Relaxed surfaces of Zn3Al24O40 (Cm)

Miller indices refer to the conventional cell with roughly a = 9.8 Å, b = 5.7 Å, c = 23.3 Å, beta = 98.2°. A slab's termination, or an adsorbate's site, needn't be the most stable one. Unless it was free, the lattice is the bulk crystal's, which may come from another functional.

A (001) slab (24 Al, 40 O and 3 Zn atoms, net moment 2 μB), relaxed in r2SCAN with the first 39 atoms held:
67
Lattice="5.634 0 0 -2.7868 4.8965 0 0 0 35.4971" pbc="T T F"
Al 2.777 1.661 11.597
O 4.283 0.785 12.114
O 1.273 0.882 12.085
O 0.095 3.221 12.137
O 2.71 3.354 12.085
Al -0.007 1.696 13.208
Al 1.37 4.064 13.208
O 5.481 0.089 14.231
O 1.367 2.481 14.352
O -1.241 2.357 14.453
O 0.185 4.809 14.453
Al 2.868 1.608 14.992
Al -0.016 3.285 15.558
Zn 5.616 0.011 16.205
O 2.822 1.635 16.791
O 0.021 1.847 16.778
O -1.224 3.988 16.764
O 1.252 3.965 16.778
Al 2.82 0.018 17.911
Al 1.439 2.439 17.91
Al 4.227 2.437 17.911
O 1.426 0.823 18.807
O 4.221 0.822 18.801
O 2.838 3.25 18.807
O 0.014 3.268 18.932
Al -2.783 4.894 19.417
Al 0.022 3.263 20.716
O -2.78 4.892 21.282
O -1.382 2.446 21.356
O 1.424 2.448 21.359
O 0.038 4.888 21.356
Al 1.463 0.839 22.242
Al 4.194 0.837 22.238
Al 2.841 3.21 22.242
O 2.834 1.628 23.261
O 0.019 1.505 23.46
O -1.474 4.133 23.458
O 1.548 4.135 23.46
Al 0.034 3.256 24.024
Zn 0.025 3.261 7.134
O 2.84 0.121 7.673
O 1.547 2.376 7.663
O 4.147 2.369 7.673
O -2.758 4.88 7.798
Al 1.426 0.809 8.603
Al 4.257 0.801 8.616
Al 2.849 3.257 8.603
O 0.021 1.521 9.812
O 2.837 1.627 9.761
O -1.427 4.106 9.841
O 1.535 4.126 9.812
Al 0.063 3.24 10.401
Al -2.699 4.846 11.038
Al -2.773 4.888 24.668
Zn 2.837 1.627 25.176
O 1.278 0.715 25.822
O 4.395 0.72 25.827
O 0.039 3.253 25.845
O 2.858 3.432 25.822
Al 0.031 1.599 27.009
Al -1.379 4.078 27.01
Al 1.473 4.078 27.009
O -1.326 2.464 27.921
O 1.4 2.462 27.914
O 0.049 4.83 27.921
O -2.768 4.886 27.893
Al 2.854 1.617 28.133
